Relaxed structures from a DFT study of these cases:
- (cyclopentadienyl)tris(dimethylamido)hafnium adsorbed on a full inhibitor layer of trimethylamine (bound by NMe3 → C3H8N* + ½ H2; 3.4 per nm²) on bare W(110)
- the reaction HfCp(NMe2)3 → C11H22HfN3* + H* (by C-H scission; HfCp(NMe2)3 = (cyclopentadienyl)tris(dimethylamido)hafnium) at a full inhibitor layer of trimethylamine (bound by NMe3 → C3H8N* + ½ H2; 3.4 per nm²) on bare W(110)
- the reaction [C3H8N]* + HfCp(NMe2)3 → NMe2* + [C3H8N]Hf(C5H5)(NMe2)2* (HfCp(NMe2)3 = (cyclopentadienyl)tris(dimethylamido)hafnium) at a full inhibitor layer of trimethylamine (bound by NMe3 → C3H8N* + ½ H2; 3.4 per nm²) on bare W(110)
- the reaction HfCp(NMe2)3 → Hf(C5H5)(NMe2)2* + NMe2* (HfCp(NMe2)3 = (cyclopentadienyl)tris(dimethylamido)hafnium) at a full inhibitor layer of trimethylamine (bound by NMe3 → C3H8N* + ½ H2; 3.4 per nm²) on bare W(110)
- (cyclopentadienyl)tris(dimethylamido)hafnium adsorbed on a full inhibitor layer of trimethylamine (bound by NMe3 → C3H8N* + ½ H2; 3.4 per nm²), less one molecule per cell, on bare W(110)
- the reaction HfCp(NMe2)3 → C11H22HfN3* + H* (by C-H scission; HfCp(NMe2)3 = (cyclopentadienyl)tris(dimethylamido)hafnium) at a full inhibitor layer of trimethylamine (bound by NMe3 → C3H8N* + ½ H2; 3.4 per nm²), less one molecule per cell, on bare W(110)
- the reaction [C3H8N]* + HfCp(NMe2)3 → NMe2* + [C3H8N]Hf(C5H5)(NMe2)2* (HfCp(NMe2)3 = (cyclopentadienyl)tris(dimethylamido)hafnium) at a full inhibitor layer of trimethylamine (bound by NMe3 → C3H8N* + ½ H2; 3.4 per nm²), less one molecule per cell, on bare W(110)
- the reaction HfCp(NMe2)3 → Hf(C5H5)(NMe2)2* + NMe2* (HfCp(NMe2)3 = (cyclopentadienyl)tris(dimethylamido)hafnium) at a full inhibitor layer of trimethylamine (bound by NMe3 → C3H8N* + ½ H2; 3.4 per nm²), less one molecule per cell, on bare W(110)

They can include metastable forms and reference structures, such as a clean host or a free molecule. Learned potentials proposed many of the starting structures, and made any amorphous part.

A slab (C26H63HfN8W84), relaxed in r2SCAN+rVV10 with the first 42 atoms held:
182
Lattice="12.9382 0 0 -5.9863 11.47 0 0 0 30" pbc="T T F"
W 3.862 0.273 6
W 11.586 0.819 6
W 6.373 1.365 6
W 1.159 1.912 6
W 8.883 2.458 6
W 3.669 3.004 6
W -1.545 3.55 6
W 6.179 4.096 6
W 0.965 4.643 6
W 8.69 5.189 6
W 3.476 5.735 6
W -1.738 6.281 6
W 5.986 6.827 6
W 0.772 7.374 6
W 8.497 7.92 6
W 3.283 8.466 6
W -1.931 9.012 6
W 5.793 9.558 6
W 0.579 10.104 6
W -4.635 10.651 6
W 3.09 11.197 6
W 0 0 8.235
W 7.724 0.546 8.235
W 2.51 1.092 8.235
W 10.235 1.639 8.235
W 5.021 2.185 8.235
W -0.193 2.731 8.235
W 7.531 3.277 8.235
W 2.317 3.823 8.235
W 10.042 4.37 8.235
W 4.828 4.916 8.235
W -0.386 5.462 8.235
W 7.338 6.008 8.235
W 2.124 6.554 8.235
W -3.09 7.101 8.235
W 4.635 7.647 8.235
W -0.579 8.193 8.235
W 7.145 8.739 8.235
W 1.931 9.285 8.235
W -3.283 9.832 8.235
W 4.441 10.378 8.235
W -0.772 10.924 8.235
W 3.859 0.269 10.481
W 11.599 0.832 10.474
W 6.366 1.364 10.48
W 1.156 1.911 10.464
W 8.893 2.456 10.459
W 3.671 3 10.48
W -1.543 3.556 10.48
W 6.177 4.095 10.481
W 0.964 4.632 10.48
W 8.679 5.187 10.48
W 3.474 5.743 10.469
W -1.737 6.27 10.466
W 5.991 6.822 10.483
W 0.776 7.383 10.479
W 8.494 7.913 10.482
W 3.281 8.462 10.479
W -1.937 9.009 10.479
W 5.782 9.556 10.46
W 0.579 10.101 10.46
W -4.634 10.645 10.483
W 3.078 11.184 10.471
W 0.003 0.02 12.615
W 7.733 0.554 12.611
W 2.491 1.075 12.64
W 10.202 1.617 12.608
W 7.535 3.241 12.64
W 2.344 3.845 12.618
W 4.821 4.876 12.632
W -0.38 5.483 12.647
W 2.121 6.526 12.647
W -3.112 7.09 12.634
W -0.594 8.19 12.617
W 7.107 8.709 12.642
W 4.471 10.415 12.608
W -0.789 10.887 12.634
W 5.001 2.123 12.744
W -0.203 2.719 12.736
W 10.06 4.36 12.657
W 7.322 5.956 12.745
W 4.631 7.692 12.656
W 1.932 9.305 12.726
W -3.317 9.801 12.746
C 4.22 0.808 14.367
C -1.208 4.345 14.444
C 6.505 4.607 14.353
C 2.946 7.703 14.42
C -4.164 8.477 14.357
H 3.148 0.762 14.712
H 6.917 3.6 14.658
H 5.434 4.565 14.699
H -3.711 7.506 14.704
H 4.021 7.748 14.741
H 7.692 8.391 14.671
H -1.349 11.267 14.662
H 10.658 4.364 14.761
N -0.618 3.044 14.921
N 2.295 8.968 14.906
H 10.427 2.112 15.048
H -0.749 5.189 15.001
H 2.517 6.836 14.967
N 4.941 1.872 15.099
N 7.229 5.672 15.092
N -3.528 9.606 15.077
H 4.155 9.952 15.098
H -5.347 10.634 15.242
H 6.665 0.697 15.261
H 1.205 3.985 15.344
H 8.84 4.368 15.313
H 0.499 7.948 15.255
H 3.258 3.078 15.353
H 5.498 6.791 15.394
H -1.759 8.537 15.36
C 11.351 2.207 15.636
C 3.217 9.829 15.656
H 11.773 1.213 15.784
C 0.542 3.245 15.798
C 1.125 8.695 15.751
H 2.765 10.812 15.79
C 6.054 1.347 15.893
H 1.077 2.299 15.886
C 8.325 5.129 15.899
C -2.442 9.155 15.946
H 0.555 9.617 15.865
C -4.492 10.372 15.871
C 4.064 2.668 15.96
C 6.347 6.436 15.971
H 9.029 5.921 16.165
H -4.022 11.287 16.236
H 6.672 2.171 16.255
H -1.9 10.017 16.342
H 4.628 3.49 16.403
H 6.885 7.294 16.381
H 11.098 2.665 16.606
H 3.438 9.374 16.633
H 1.443 8.328 16.737
H -4.833 9.778 16.732
H 5.673 0.781 16.757
H 3.655 2.05 16.774
H 0.214 3.586 16.789
H 7.929 4.673 16.818
H 2.417 5.773 16.784
H 5.997 5.806 16.8
H -2.847 8.575 16.787
H -1.136 6.931 17.005
H 0.252 5.855 17.097
C -0.577 6.261 17.673
H 4.338 7.363 17.749
C 2.814 5.745 17.789
H -1.255 5.429 17.929
H 1.563 10.73 18.117
C 3.842 6.572 18.292
H 3.899 10.324 18.638
H 1.633 4.119 18.753
C 2.411 4.865 18.824
N -0.111 6.95 18.857
H 0.306 9.734 18.866
H -1.764 8.273 18.959
C 1.289 10.18 19.031
N 2.275 9.165 19.354
C 3.576 9.771 19.534
C 4.076 6.208 19.639
Hf 1.769 7.203 19.632
C -1.243 7.52 19.57
H -1.983 6.746 19.826
H 4.336 9.021 19.759
H 1.198 10.922 19.84
C 3.191 5.149 19.967
H 4.794 6.658 20.31
H 3.569 10.493 20.365
H -0.922 8 20.496
H 3.121 4.659 20.926
H 0.465 5.344 21.497
N 1.35 7.248 21.628
H 2.12 9.13 22.118
C 0.746 6.088 22.249
C 1.689 8.255 22.606
H -0.17 6.359 22.796
H 1.422 5.6 22.969
H 0.801 8.582 23.169
H 2.416 7.884 23.347

A slab (C26H63HfN8W84), relaxed in r2SCAN+rVV10 with the first 42 atoms held:
182
Lattice="12.9382 0 0 -5.9863 11.47 0 0 0 30" pbc="T T F"
W 3.862 0.273 6
W 11.586 0.819 6
W 6.373 1.365 6
W 1.159 1.912 6
W 8.883 2.458 6
W 3.669 3.004 6
W -1.545 3.55 6
W 6.179 4.096 6
W 0.965 4.643 6
W 8.69 5.189 6
W 3.476 5.735 6
W -1.738 6.281 6
W 5.986 6.827 6
W 0.772 7.374 6
W 8.497 7.92 6
W 3.283 8.466 6
W -1.931 9.012 6
W 5.793 9.558 6
W 0.579 10.104 6
W -4.635 10.651 6
W 3.09 11.197 6
W 0 0 8.235
W 7.724 0.546 8.235
W 2.51 1.092 8.235
W 10.235 1.639 8.235
W 5.021 2.185 8.235
W -0.193 2.731 8.235
W 7.531 3.277 8.235
W 2.317 3.823 8.235
W 10.042 4.37 8.235
W 4.828 4.916 8.235
W -0.386 5.462 8.235
W 7.338 6.008 8.235
W 2.124 6.554 8.235
W -3.09 7.101 8.235
W 4.635 7.647 8.235
W -0.579 8.193 8.235
W 7.145 8.739 8.235
W 1.931 9.285 8.235
W -3.283 9.832 8.235
W 4.441 10.378 8.235
W -0.772 10.924 8.235
W 3.861 0.265 10.478
W 11.594 0.827 10.48
W 6.365 1.36 10.478
W 1.156 1.908 10.458
W 8.89 2.456 10.468
W 3.67 2.995 10.479
W -1.542 3.56 10.473
W 6.18 4.085 10.476
W 0.967 4.639 10.487
W 8.674 5.19 10.468
W 3.467 5.728 10.452
W -1.733 6.282 10.476
W 5.985 6.818 10.471
W 0.769 7.378 10.498
W 8.5 7.916 10.473
W 3.286 8.463 10.48
W -1.931 9.005 10.49
W 5.784 9.564 10.452
W 0.578 10.096 10.47
W -4.627 10.648 10.472
W 3.077 11.188 10.475
W -0.019 0.044 12.631
W 7.731 0.524 12.624
W 2.482 1.075 12.632
W 10.182 1.636 12.6
W 7.522 3.244 12.643
W 2.318 3.851 12.617
W 10.054 4.37 12.647
W 4.807 4.884 12.625
W -3.101 7.098 12.632
W 4.685 7.657 12.589
W 7.137 8.678 12.597
W -0.787 10.895 12.631
W 4.999 2.136 12.737
W -0.216 2.721 12.704
W -0.418 5.457 12.692
W 7.317 5.949 12.731
W 2.091 6.54 12.663
W -0.584 8.175 12.712
W 1.98 9.257 12.686
W -3.33 9.822 12.735
W 4.467 10.357 12.687
H 5.676 11.033 13.96
C 6.458 4.654 14.349
C -4.202 8.478 14.329
C 4.206 0.822 14.366
C -1.308 4.438 14.503
H 10.51 4.253 14.619
H 5.367 4.592 14.649
H 2.162 6.936 14.617
C 1.859 8.045 14.558
H 7.649 8.369 14.621
H 3.131 0.767 14.7
H 6.89 3.679 14.702
H -3.723 7.526 14.694
H -1.348 11.299 14.685
N -0.673 3.126 14.893
H 10.41 2.129 14.977
N -3.619 9.631 15.045
N 4.893 1.921 15.08
N 7.099 5.777 15.072
H 5.314 6.873 15.191
H 2.663 8.447 15.203
H -5.478 10.6 15.178
H 6.695 0.875 15.266
H 3.149 3.039 15.302
H 1.16 4.044 15.329
H -1.157 5.173 15.308
N 0.568 8.127 15.306
H -1.796 8.679 15.377
H 3.009 10.501 15.439
H 8.772 4.591 15.453
H 0.622 10.206 15.486
C 11.331 2.227 15.571
H 0.532 6.073 15.614
H 11.777 1.24 15.682
H 5.363 9.459 15.702
C 0.471 3.331 15.787
C 6.136 6.566 15.842
C -4.612 10.386 15.807
C 6.019 1.462 15.892
H 0.983 2.376 15.918
C 3.98 2.698 15.918
C -2.542 9.238 15.942
C 8.162 5.33 15.972
C 0.604 9.328 16.133
H -4.175 11.33 16.137
H 9.029 0.708 16.248
C 0.413 6.982 16.198
H 6.634 7.45 16.238
C 3.415 11.161 16.195
H 6.56 2.326 16.279
H 4.501 3.567 16.324
H 8.79 6.174 16.262
H -2.091 10.139 16.358
H 11.048 2.627 16.557
H 5.663 0.854 16.74
H 5.741 5.973 16.681
H -0.577 6.993 16.663
C 4.965 9.471 16.73
H -4.926 9.807 16.689
H 3.607 2.085 16.753
H 0.13 3.711 16.763
H -2.932 8.626 16.772
H 4.208 8.675 16.783
H 1.511 9.333 16.76
H -0.257 9.359 16.797
H 7.726 4.886 16.878
H 1.18 6.993 16.993
N 4.395 10.775 17.02
H 8.622 2.982 17.445
H 5.76 9.242 17.444
H -0.462 1.068 17.892
H 7.915 1.53 18.151
H 0.913 0.051 18.334
C 8.544 2.396 18.372
H 10.771 3.854 18.462
C 0.122 0.692 18.743
H 2.916 8.647 18.711
N 9.85 1.988 18.843
H 1.28 10.75 18.945
Hf 10.306 0.006 19.024
H 8.015 3.016 19.114
H 0.604 1.56 19.217
C 10.621 3.13 19.28
C 2.974 9.406 19.476
H -1.335 2.824 19.642
C 2.104 10.519 19.605
N 6.232 11.432 19.681
H 10.113 3.67 20.095
H -5.134 10.231 20.408
C 3.918 9.47 20.524
H 4.729 8.776 20.688
C 2.51 11.267 20.738
C 7.014 10.905 20.772
H 8.043 0.71 21.093
H 0.561 0.239 21.332
C 3.639 10.626 21.297
H 6.388 10.348 21.467
H 4.191 10.964 22.161

A slab (C26H63HfN8W84), relaxed in r2SCAN+rVV10 with the first 42 atoms held:
182
Lattice="12.9382 0 0 -5.9863 11.47 0 0 0 30" pbc="T T F"
W 3.862 0.273 6
W 11.586 0.819 6
W 6.373 1.365 6
W 1.159 1.912 6
W 8.883 2.458 6
W 3.669 3.004 6
W -1.545 3.55 6
W 6.179 4.096 6
W 0.965 4.643 6
W 8.69 5.189 6
W 3.476 5.735 6
W -1.738 6.281 6
W 5.986 6.827 6
W 0.772 7.374 6
W 8.497 7.92 6
W 3.283 8.466 6
W -1.931 9.012 6
W 5.793 9.558 6
W 0.579 10.104 6
W -4.635 10.651 6
W 3.09 11.197 6
W 0 0 8.235
W 7.724 0.546 8.235
W 2.51 1.092 8.235
W 10.235 1.639 8.235
W 5.021 2.185 8.235
W -0.193 2.731 8.235
W 7.531 3.277 8.235
W 2.317 3.823 8.235
W 10.042 4.37 8.235
W 4.828 4.916 8.235
W -0.386 5.462 8.235
W 7.338 6.008 8.235
W 2.124 6.554 8.235
W -3.09 7.101 8.235
W 4.635 7.647 8.235
W -0.579 8.193 8.235
W 7.145 8.739 8.235
W 1.931 9.285 8.235
W -3.283 9.832 8.235
W 4.441 10.378 8.235
W -0.772 10.924 8.235
W 5.781 9.562 10.444
W 3.861 0.267 10.478
W 11.597 0.832 10.471
W 6.368 1.36 10.478
W 1.157 1.914 10.456
W 8.891 2.458 10.466
W 3.673 2.997 10.48
W -1.541 3.56 10.478
W 6.181 4.086 10.478
W 0.967 4.639 10.489
W 8.674 5.191 10.469
W 3.468 5.726 10.451
W -1.735 6.286 10.481
W 5.987 6.817 10.474
W 0.765 7.378 10.499
W 8.499 7.919 10.475
W 3.281 8.454 10.473
W -1.934 9.008 10.492
W 0.575 10.095 10.475
W -4.631 10.648 10.474
W 3.08 11.189 10.474
W 0.005 0.042 12.611
W 7.728 0.525 12.636
W 2.49 1.084 12.63
W 10.203 1.623 12.612
W 7.535 3.23 12.64
W 2.322 3.856 12.619
W 10.063 4.359 12.643
W 4.815 4.883 12.628
W -3.106 7.108 12.635
W 4.677 7.651 12.585
W 7.121 8.702 12.609
W 4.438 10.343 12.63
W -0.792 10.898 12.636
W 5 2.14 12.738
W -0.199 2.732 12.714
W -0.42 5.462 12.697
W 7.325 5.948 12.733
W 2.092 6.543 12.665
W -0.585 8.179 12.736
W 1.977 9.263 12.688
W -3.333 9.822 12.738
H 11.264 0.215 13.689
C 6.472 4.644 14.348
C -4.229 8.498 14.336
C 4.193 0.833 14.368
C -1.316 4.463 14.51
C 1.823 8.046 14.548
H 10.504 4.234 14.591
H 2.112 6.934 14.621
H 7.614 8.397 14.619
H 3.116 0.776 14.697
H 6.894 3.658 14.687
H 5.383 4.586 14.655
H -3.764 7.546 14.712
H -1.361 11.311 14.691
N -0.661 3.169 14.924
N 4.873 1.936 15.085
H 10.435 2.16 15.079
N 7.131 5.744 15.09
N -3.649 9.651 15.058
H -5.461 10.688 15.114
H 5.37 6.873 15.236
N 0.504 8.151 15.248
H 2.598 8.455 15.22
H 4.302 9.576 15.203
H 6.666 0.881 15.289
H 3.131 3.059 15.284
H 1.175 4.108 15.303
H -1.233 5.189 15.331
H 9.189 0.386 15.447
H 8.796 4.535 15.422
H -1.853 8.674 15.419
H 0.416 6.099 15.522
H 0.618 10.229 15.465
C 11.351 2.307 15.665
C 0.494 3.412 15.796
C -4.646 10.425 15.793
H 5.51 10.697 15.814
H 11.817 1.339 15.852
C 5.986 1.469 15.909
C 3.954 2.717 15.91
C 6.186 6.533 15.879
H 1.008 2.464 15.959
C 8.194 5.257 15.972
C -2.594 9.248 15.974
C 0.305 6.998 16.121
C 0.564 9.343 16.096
C 4.767 9.968 16.136
H -4.19 11.341 16.174
H 6.53 2.326 16.311
H 4.473 3.585 16.32
H 8.828 6.088 16.288
H 6.701 7.401 16.296
H -2.134 10.143 16.391
C 9.068 0.104 16.491
H 11.074 2.778 16.622
H -0.693 7.022 16.569
H 5.281 9.144 16.636
H -5.041 9.838 16.639
H 5.617 0.855 16.746
H 3.57 2.107 16.743
H 5.78 5.929 16.706
H 1.47 9.306 16.721
H 0.165 3.828 16.761
H -3.005 8.645 16.801
H -0.3 9.388 16.754
H 7.762 4.775 16.862
H 1.059 6.976 16.925
N 3.786 10.577 17.015
H 8.313 0.577 17.107
H 3.583 7.338 17.332
H -0.157 0.494 18.087
C 3.646 7.578 18.385
H 11.115 0.926 18.49
H 5.819 7.397 18.828
C 12.04 0.505 18.9
H 1.522 8.008 18.906
H 1.088 10.483 18.993
Hf 3.952 10 19.051
C 4.817 7.604 19.174
C 2.554 7.936 19.217
H -5.079 10.082 19.218
H 6.907 0.746 19.266
N 5.839 10.639 19.445
H -0.536 1.198 19.673
C 1.325 11.288 19.698
N 2.755 11.389 19.913
C 7.068 10.111 19.984
H 8.753 1.977 20.38
H 6.93 9.1 20.363
C 4.452 7.988 20.491
C 3.05 8.179 20.518
H 0.777 11.092 20.633
C 9.073 1.012 20.799
H -5.492 10.735 20.807
H 10.15 1.054 20.968
H 5.12 8.106 21.33
H 2.466 8.483 21.374
H 8.581 0.903 21.777

A slab (C26H63HfN8W84, net moment 0.8 μB), relaxed in r2SCAN+rVV10 with the first 42 atoms held:
182
Lattice="12.9382 0 0 -5.9863 11.47 0 0 0 30" pbc="T T F"
W 3.862 0.273 6
W 11.586 0.819 6
W 6.373 1.365 6
W 1.159 1.912 6
W 8.883 2.458 6
W 3.669 3.004 6
W -1.545 3.55 6
W 6.179 4.096 6
W 0.965 4.643 6
W 8.69 5.189 6
W 3.476 5.735 6
W -1.738 6.281 6
W 5.986 6.827 6
W 0.772 7.374 6
W 8.497 7.92 6
W 3.283 8.466 6
W -1.931 9.012 6
W 5.793 9.558 6
W 0.579 10.104 6
W -4.635 10.651 6
W 3.09 11.197 6
W 0 0 8.235
W 7.724 0.546 8.235
W 2.51 1.092 8.235
W 10.235 1.639 8.235
W 5.021 2.185 8.235
W -0.193 2.731 8.235
W 7.531 3.277 8.235
W 2.317 3.823 8.235
W 10.042 4.37 8.235
W 4.828 4.916 8.235
W -0.386 5.462 8.235
W 7.338 6.008 8.235
W 2.124 6.554 8.235
W -3.09 7.101 8.235
W 4.635 7.647 8.235
W -0.579 8.193 8.235
W 7.145 8.739 8.235
W 1.931 9.285 8.235
W -3.283 9.832 8.235
W 4.441 10.378 8.235
W -0.772 10.924 8.235
W 3.86 0.265 10.479
W 11.596 0.83 10.478
W 6.365 1.36 10.476
W 1.155 1.908 10.461
W 8.889 2.457 10.468
W 3.67 2.995 10.48
W -1.542 3.561 10.473
W 6.18 4.085 10.477
W 0.966 4.639 10.488
W 8.674 5.191 10.468
W 3.467 5.727 10.451
W -1.733 6.283 10.478
W 5.986 6.817 10.471
W 0.768 7.376 10.499
W 8.5 7.917 10.473
W 3.285 8.46 10.476
W -1.931 9.004 10.491
W 5.783 9.565 10.452
W 0.577 10.095 10.471
W -4.627 10.648 10.473
W 3.077 11.189 10.471
W -0.022 0.043 12.634
W 7.729 0.526 12.622
W 2.48 1.076 12.634
W 10.183 1.636 12.592
W 7.522 3.243 12.642
W 2.318 3.851 12.619
W 10.052 4.371 12.646
W 4.808 4.883 12.625
W -3.099 7.1 12.635
W 4.687 7.654 12.584
W 7.139 8.68 12.597
W -0.788 10.895 12.631
W 5 2.136 12.739
W -0.216 2.725 12.712
W -0.417 5.453 12.693
W 7.317 5.949 12.734
W 2.094 6.541 12.662
W -0.579 8.174 12.722
W 1.989 9.263 12.681
W -3.329 9.823 12.738
W 4.469 10.348 12.664
H 5.639 11.07 13.954
C -4.206 8.482 14.331
C 4.215 0.82 14.371
C 6.452 4.662 14.355
C -1.315 4.411 14.499
H 10.502 4.242 14.622
H 2.178 6.943 14.623
C 1.867 8.048 14.551
H 7.644 8.375 14.621
H 3.142 0.765 14.707
H 6.884 3.69 14.711
H 5.36 4.599 14.651
H -3.729 7.531 14.699
H -1.339 11.297 14.687
N -0.692 3.096 14.899
H 10.384 2.096 14.971
N -3.624 9.636 15.046
N 4.905 1.919 15.083
N 7.089 5.788 15.075
H 5.298 6.881 15.186
H 2.664 8.472 15.189
H -5.482 10.61 15.172
H 6.712 0.873 15.264
H 3.158 3.033 15.314
H -1.144 5.151 15.294
N 0.568 8.138 15.284
H 1.14 4.01 15.351
H -1.803 8.682 15.385
H 8.766 4.609 15.465
H 0.663 10.215 15.478
C 11.3 2.202 15.572
H 0.52 6.081 15.587
H 3.084 10.752 15.596
H 11.744 1.216 15.704
C 0.446 3.299 15.804
C 6.124 6.585 15.838
C -4.62 10.392 15.806
C 6.035 1.456 15.891
H 0.955 2.343 15.94
C 3.993 2.693 15.925
C -2.549 9.243 15.948
H 5.339 9.608 15.873
C 8.148 5.342 15.982
C 0.619 9.336 16.12
H -4.184 11.333 16.143
C 0.396 6.989 16.171
H 6.616 7.479 16.222
H 6.579 2.318 16.283
H 4.515 3.562 16.33
H 8.768 6.189 16.281
H -2.099 10.143 16.364
C 3.397 11.309 16.474
H 9.037 0.858 16.594
H 11.003 2.611 16.551
H -0.599 7.004 16.624
H 5.682 0.844 16.735
H 5.733 6.003 16.686
H -4.942 9.81 16.683
H 3.626 2.078 16.761
H 0.097 3.679 16.776
H -2.943 8.633 16.777
H 1.519 9.322 16.754
H -0.249 9.381 16.774
H 7.707 4.891 16.882
H 4.198 8.767 16.926
C 4.951 9.569 16.901
H 1.153 6.997 16.975
N 4.388 10.851 17.283
H 5.761 9.297 17.583
H 8.552 3.071 17.734
H -0.436 1.031 18.014
H 7.863 1.634 18.49
H 10.785 3.878 18.521
H -5.068 11.464 18.474
C 8.525 2.487 18.666
C 0.155 0.679 18.869
H 2.976 8.689 18.97
N 9.85 2.054 19.052
H 1.305 10.764 19.178
Hf 10.315 0.07 19.258
H 0.676 1.551 19.292
H 8.059 3.121 19.438
C 10.682 3.192 19.379
H -1.256 2.875 19.676
C 3.014 9.452 19.734
C 2.125 10.551 19.849
N 12.251 0.019 19.857
H 10.255 3.78 20.206
H -5.124 10.269 20.605
C 3.954 9.544 20.783
H 4.776 8.866 20.956
C 7.056 10.987 20.953
C 2.515 11.318 20.973
H 8.032 0.757 21.317
H 0.644 0.328 21.463
C 3.655 10.703 21.542
H 6.429 10.487 21.69
H 4.198 11.058 22.405

A slab (C23H55HfN7W84), relaxed in r2SCAN+rVV10 with the first 42 atoms held:
170
Lattice="12.9382 0 0 -5.9863 11.47 0 0 0 30" pbc="T T F"
W 3.862 0.273 6
W 11.586 0.819 6
W 6.373 1.365 6
W 1.159 1.912 6
W 8.883 2.458 6
W 3.669 3.004 6
W -1.545 3.55 6
W 6.179 4.096 6
W 0.965 4.643 6
W 8.69 5.189 6
W 3.476 5.735 6
W -1.738 6.281 6
W 5.986 6.827 6
W 0.772 7.374 6
W 8.497 7.92 6
W 3.283 8.466 6
W -1.931 9.012 6
W 5.793 9.558 6
W 0.579 10.104 6
W -4.635 10.651 6
W 3.09 11.197 6
W 0 0 8.235
W 7.724 0.546 8.235
W 2.51 1.092 8.235
W 10.235 1.639 8.235
W 5.021 2.185 8.235
W -0.193 2.731 8.235
W 7.531 3.277 8.235
W 2.317 3.823 8.235
W 10.042 4.37 8.235
W 4.828 4.916 8.235
W -0.386 5.462 8.235
W 7.338 6.008 8.235
W 2.124 6.554 8.235
W -3.09 7.101 8.235
W 4.635 7.647 8.235
W -0.579 8.193 8.235
W 7.145 8.739 8.235
W 1.931 9.285 8.235
W -3.283 9.832 8.235
W 4.441 10.378 8.235
W -0.772 10.924 8.235
W 3.86 0.268 10.483
W 11.6 0.834 10.473
W 6.369 1.356 10.471
W 1.157 1.908 10.465
W 8.89 2.465 10.469
W 3.665 2.995 10.468
W -1.542 3.556 10.487
W 6.17 4.086 10.47
W 0.964 4.632 10.482
W 8.683 5.195 10.465
W 3.477 5.742 10.473
W -1.741 6.27 10.471
W 5.991 6.831 10.465
W 0.775 7.382 10.48
W 8.5 7.929 10.477
W 3.28 8.463 10.485
W -1.935 9.009 10.479
W 5.784 9.556 10.468
W 0.583 10.101 10.462
W -4.633 10.647 10.483
W 3.081 11.185 10.478
W 0.017 0.028 12.619
W 7.75 0.549 12.606
W 2.517 1.082 12.644
W 10.221 1.625 12.623
W 7.567 3.269 12.613
W 2.328 3.847 12.608
W 4.824 4.907 12.6
W 7.302 5.952 12.621
W -3.137 7.099 12.638
W -0.594 8.197 12.611
W 4.481 10.409 12.617
W -0.783 10.901 12.633
W 5.043 2.179 12.73
W -0.203 2.717 12.734
W 10.044 4.362 12.683
W -0.413 5.488 12.67
W 2.113 6.526 12.652
W 4.64 7.666 12.675
W 7.115 8.71 12.654
W 1.945 9.304 12.737
W -3.309 9.809 12.762
C 4.273 0.862 14.394
C 2.986 7.652 14.442
C -4.153 8.446 14.369
C -1.262 4.475 14.513
H -3.714 7.47 14.729
H 7.711 8.371 14.71
H -1.266 11.35 14.714
H 3.225 0.852 14.784
H 10.579 4.37 14.759
H 4.069 7.659 14.763
N -0.588 3.191 14.932
N 2.354 8.931 14.922
N 5.041 1.983 14.973
H 2.553 6.801 15.007
N -3.489 9.579 15.062
H 4.22 9.913 15.079
H 6.768 0.807 15.153
H 10.519 2.161 15.158
H -0.947 5.293 15.188
H 3.345 3.167 15.263
H 1.23 4.19 15.253
H 0.543 7.945 15.3
H -1.72 8.493 15.314
H -5.3 10.615 15.272
H 6.348 5.867 15.483
C 6.23 1.572 15.721
C 11.462 2.308 15.702
C 3.294 9.787 15.657
H 11.941 1.338 15.836
C 4.256 2.901 15.799
C 0.59 3.469 15.768
C 1.196 8.672 15.79
H 2.845 10.768 15.815
H 6.88 2.437 15.858
H 1.141 2.539 15.918
C -2.378 9.129 15.909
H 0.649 9.605 15.929
C -4.425 10.363 15.877
H 4.843 3.804 15.966
H 8.521 4.435 15.98
H -3.941 11.285 16.203
C 7.055 6.062 16.283
H -1.818 9.995 16.264
C 8.217 5.307 16.543
H 4.436 6.149 16.552
H 3.55 9.324 16.622
H 5.938 1.175 16.704
H 11.24 2.76 16.68
H 0.278 3.88 16.739
H 4.018 2.442 16.771
H 1.528 8.28 16.762
H -2.764 8.567 16.769
H -4.732 9.783 16.756
H 3.08 5.153 17.081
C 7.009 7.133 17.211
H 6.234 7.884 17.272
C 3.853 5.861 17.425
C 8.892 5.898 17.637
H 8.267 1.547 17.66
H 9.178 3.063 17.726
H 3.317 6.754 17.788
C 8.147 7.035 18.049
H 9.809 5.546 18.09
C 8.512 2.415 18.294
N 4.683 5.288 18.462
Hf 6.73 5.084 18.62
N 7.329 3.127 18.715
H 6.168 1.361 18.907
H 8.398 7.695 18.868
H 9.074 2.025 19.158
H 3.17 4.036 19.275
C 6.465 2.249 19.485
C 3.836 4.865 19.566
H 5.548 2.759 19.79
H 3.19 5.69 19.905
H 6.964 1.89 20.398
H 4.432 4.544 20.422
H 5.662 7.198 20.408
N 6.924 5.53 20.605
H 8.247 4.001 21.149
C 6.355 6.754 21.129
H 7.126 7.505 21.365
C 7.831 4.925 21.554
H 8.67 5.593 21.808
H 5.792 6.569 22.057
H 7.32 4.685 22.499
